Relaxed surfaces of WC2Si (P63mc)

Miller indices refer to the conventional cell with roughly a = 3.0 Å, c = 10.4 Å. A slab's termination, or an adsorbate's site, needn't be the most stable one. Unless it was free, the lattice is the bulk crystal's, which may come from another functional.

A (10-11) slab (20 C, 10 Si and 10 W atoms), relaxed in r2SCAN with the first 13 atoms held:
40
Lattice="2.9891 0 0 1.4946 11.0009 0 0 0 27.3717" pbc="T T F"
Si 2.989 3.591 11.433
W 2.989 0.258 12.402
C 1.495 4.139 12.454
C 2.989 9.537 12.873
C 1.495 6.855 13.111
C 1.495 1.253 13.531
Si 1.495 8.583 13.53
W 2.989 5.454 13.66
Si 1.495 2.981 13.949
W 2.989 10.649 14.918
C 2.989 3.529 14.97
C 1.495 8.928 15.389
C 2.989 6.246 15.627
W 2.989 1.423 7.57
C 2.989 10.879 7.867
C 1.495 8.011 8.127
Si 1.495 9.819 8.321
C 1.495 2.669 8.353
W 2.989 6.737 8.717
Si 1.495 4.461 8.834
W 1.495 0.899 9.889
C 2.989 4.8 10.006
C 1.495 10.158 10.301
C 2.989 7.461 10.628
C 2.989 1.851 11.015
Si 2.989 9.223 10.978
W 1.495 6.049 11.177
C 2.989 0.607 16.05
Si 2.989 7.986 16.052
W 1.495 4.877 16.177
Si 2.989 2.335 16.477
C 1.495 2.995 17.34
W 1.495 10.175 17.545
C 2.989 8.216 17.909
Si 1.495 7.207 18.281
C 1.495 5.445 18.438
W 2.989 3.946 18.55
C 1.495 0.11 18.588
Si 1.495 1.685 19.528
C 2.989 2.528 19.986

A (10-11) slab (20 C, 10 Si and 10 W atoms), relaxed in r2SCAN with the first 14 atoms held:
40
Lattice="2.9891 0 0 1.4946 11.0009 0 0 0 26.3512" pbc="T T F"
C 2.989 1.862 11.015
Si 2.989 9.193 11.014
W 1.495 6.063 11.144
Si 2.989 3.591 11.433
W 2.989 0.258 12.402
C 1.495 4.139 12.454
C 2.989 9.537 12.873
C 1.495 6.855 13.111
C 1.495 1.253 13.531
Si 1.495 8.583 13.53
W 2.989 5.454 13.66
Si 1.495 2.981 13.949
W 2.989 10.649 14.918
C 2.989 3.529 14.97
W 2.989 1.514 7.56
C 1.495 8.373 7.849
C 1.495 0.043 7.881
C 1.495 5.853 7.957
Si 1.495 10.027 8.339
C 1.495 2.639 8.461
W 2.989 7.113 8.459
Si 1.495 4.372 8.95
W 1.495 0.943 9.917
C 2.989 4.712 10.066
C 1.495 10.188 10.357
C 2.989 7.45 10.543
C 1.495 8.942 15.396
C 2.989 6.255 15.627
C 2.989 0.616 16.04
Si 2.989 8.002 16.055
W 1.495 4.884 16.198
Si 2.989 2.34 16.429
C 1.495 2.95 17.329
W 1.495 10.217 17.552
C 2.989 8.233 17.919
Si 1.495 7.233 18.295
C 1.495 5.46 18.404
C 1.495 0.198 18.575
W 2.989 3.972 18.574
Si 1.495 1.954 19.104

A (10-10) slab (16 C, 8 Si and 8 W atoms), relaxed in r2SCAN:
32
Lattice="2.9891 0 0 0 10.692 0 0 0 25.0947" pbc="T T F"
W 0 1.397 7.478
C 1.495 2.759 7.995
C 1.495 0.048 8.222
Si 1.495 4.455 8.49
Si 0 9.872 8.925
C 0 5.266 9.149
C 0 8.102 9.135
W 1.495 1.56 9.932
W 1.495 6.972 9.947
C 0 2.74 10.827
C 0 10.658 10.752
Si 0 4.53 10.885
Si 1.495 9.878 11.602
C 1.495 5.295 11.744
C 1.495 8.088 11.702
W 0 1.514 12.527
W 0 6.86 12.568
C 1.495 2.742 13.392
C 1.495 10.641 13.351
Si 1.495 4.532 13.493
Si 0 9.876 14.209
C 0 5.312 14.343
C 0 8.086 14.268
W 1.495 1.626 15.148
W 1.495 6.906 15.163
C 0 10.612 15.946
C 0 2.756 15.96
Si 0 4.526 16.17
Si 1.495 9.801 16.604
C 1.495 5.394 16.873
C 1.495 8.105 17.1
W 0 6.743 17.616

A (20-21) slab (36 C, 18 Si and 18 W atoms), relaxed in r2SCAN with the first 27 atoms held:
72
Lattice="2.9891 0 0 1.4946 21.54 0 0 0 27.1877" pbc="T T F"
Si 2.989 20.211 11.373
C 2.989 10.157 11.894
W 1.495 17.118 11.867
C 1.495 4.746 12.108
C 2.989 12.931 12.23
C 1.495 7.52 12.444
Si 2.989 14.697 12.443
W 2.989 0.885 12.51
Si 1.495 9.286 12.658
W 2.989 6.193 13.152
C 2.989 20.771 13.179
C 1.495 15.36 13.393
C 1.495 2.005 13.515
Si 1.495 3.771 13.728
C 1.495 18.135 13.729
W 2.989 11.5 13.795
Si 1.495 19.9 13.943
W 2.989 16.807 14.437
C 1.495 9.846 14.464
C 2.989 4.435 14.678
C 1.495 12.62 14.8
C 2.989 7.209 15.014
Si 1.495 14.386 15.013
W 1.495 0.574 15.08
Si 2.989 8.975 15.227
W 1.495 5.882 15.722
C 1.495 20.46 15.749
W 2.989 1.285 7.492
C 1.495 2.595 8.133
C 2.989 21.397 8.079
C 1.495 18.631 8.617
Si 1.495 20.428 8.664
Si 1.495 4.23 8.815
W 2.989 12.111 8.867
C 1.495 10.631 9.358
W 2.989 17.459 9.359
C 2.989 4.992 9.532
C 1.495 13.425 9.514
Si 1.495 15.251 9.76
W 1.495 1.191 9.936
C 2.989 7.873 9.917
Si 2.989 9.667 9.961
W 1.495 6.644 10.564
C 1.495 21.061 10.574
C 2.989 15.73 10.889
C 2.989 2.288 10.952
Si 2.989 4.072 11.177
W 1.495 11.852 11.245
C 2.989 18.438 11.16
C 2.989 15.053 15.981
C 2.989 1.669 16.071
Si 2.989 3.425 16.323
C 2.989 17.823 16.281
W 1.495 11.282 16.405
Si 2.989 19.609 16.503
C 2.989 9.414 17.036
W 1.495 16.533 17.006
C 1.495 4.163 17.109
C 2.989 12.309 17.322
Si 1.495 8.456 17.528
W 2.989 0.437 17.732
Si 2.989 14.055 17.694
C 1.495 6.732 17.905
W 2.989 5.262 18.192
C 2.989 20.139 18.319
C 1.495 14.825 18.507
C 1.495 1.493 18.667
Si 1.495 19.238 18.844
C 1.495 17.485 19.085
Si 1.495 3.158 19.432
W 2.989 16.067 19.416
C 2.989 4.045 19.8

A (0001) slab (8 C, 4 Si and 4 W atoms), relaxed in r2SCAN with the first 6 atoms held:
16
Lattice="2.9891 0 0 0 5.1774 0 0 0 25.432" pbc="T T F"
C 1.495 0.863 10.937
C 0 3.452 10.937
Si 1.495 0.863 12.716
Si 0 3.452 12.716
C 0 1.726 13.489
C 1.495 4.314 13.489
Si 1.495 4.433 7.642
C 0 3.55 8.254
C 1.495 0.856 8.464
W 1.495 2.56 9.622
W 0 5.165 9.798
W 0 0.021 15.004
W 1.495 2.585 15.192
C 0 1.671 16.345
C 1.495 4.398 16.368
Si 0 0.106 17.481

A (20-23) slab (36 C, 18 Si and 18 W atoms), relaxed in r2SCAN with the first 29 atoms held:
72
Lattice="2.9891 0 0 1.4946 22.7505 0 0 0 26.17" pbc="T T F"
C 2.989 1.408 11.035
W 2.989 11.477 11.02
C 2.989 7.022 11.238
C 1.495 9.715 11.298
C 1.495 15.328 11.5
Si 2.989 3.08 11.642
W 1.495 5.569 11.628
Si 2.989 8.694 11.845
W 1.495 22.411 12.236
C 1.495 12.341 12.252
C 1.495 17.955 12.454
C 2.989 20.648 12.514
C 1.495 3.511 12.717
W 2.989 16.502 12.845
Si 1.495 14.013 12.859
Si 1.495 19.627 13.062
C 1.495 0.524 13.468
W 1.495 10.594 13.453
C 1.495 6.138 13.671
C 2.989 8.831 13.731
C 2.989 14.445 13.934
Si 1.495 2.196 14.075
W 2.989 4.685 14.061
Si 1.495 7.81 14.278
C 2.989 11.458 14.685
W 2.989 21.527 14.67
C 2.989 17.072 14.888
C 1.495 19.764 14.947
C 2.989 2.628 15.15
C 1.495 14.138 7.526
W 2.989 1.354 7.567
C 1.495 19.645 7.628
C 2.989 22.533 7.689
Si 1.495 15.977 7.91
Si 1.495 21.426 8.02
W 2.989 18.314 8.063
C 1.495 2.517 8.469
W 1.495 12.564 8.629
C 2.989 10.839 8.811
C 1.495 7.918 8.868
Si 1.495 4.255 9.137
C 2.989 16.265 9.115
Si 1.495 9.761 9.158
W 2.989 6.556 9.265
W 1.495 0.58 9.81
C 2.989 13.234 9.93
C 2.989 18.835 10.041
C 1.495 21.55 10.026
C 2.989 4.45 10.346
Si 2.989 14.935 10.413
W 1.495 17.376 10.438
Si 2.989 20.546 10.591
Si 2.989 13.111 15.303
W 1.495 15.653 15.293
Si 2.989 18.722 15.502
W 2.989 9.854 16.001
C 1.495 22.374 16.01
C 1.495 7.853 16.156
C 1.495 13.66 16.241
W 1.495 3.558 16.362
C 2.989 5.052 16.37
Si 2.989 6.82 16.424
W 1.495 20.57 16.917
Si 2.989 1.215 16.964
C 1.495 10.654 17.142
C 2.989 18.778 17.403
C 1.495 1.94 17.589
W 2.989 14.464 17.551
C 1.495 15.959 17.613
Si 1.495 17.722 17.69
Si 1.495 12.111 18.253
C 2.989 12.891 18.812
